Relaxed crystal structures

Mn3Sn (Fm-3m), relaxed in r2SCAN:
{"group": "Fm-3m", "cell": {"a": 6.394}, "sites": [["Mn", "4a", 0, 0, 0], ["Mn", "8c", 0.25, 0.25, 0.25], ["Sn", "4b", 0.5, 0.5, 0.5]]}
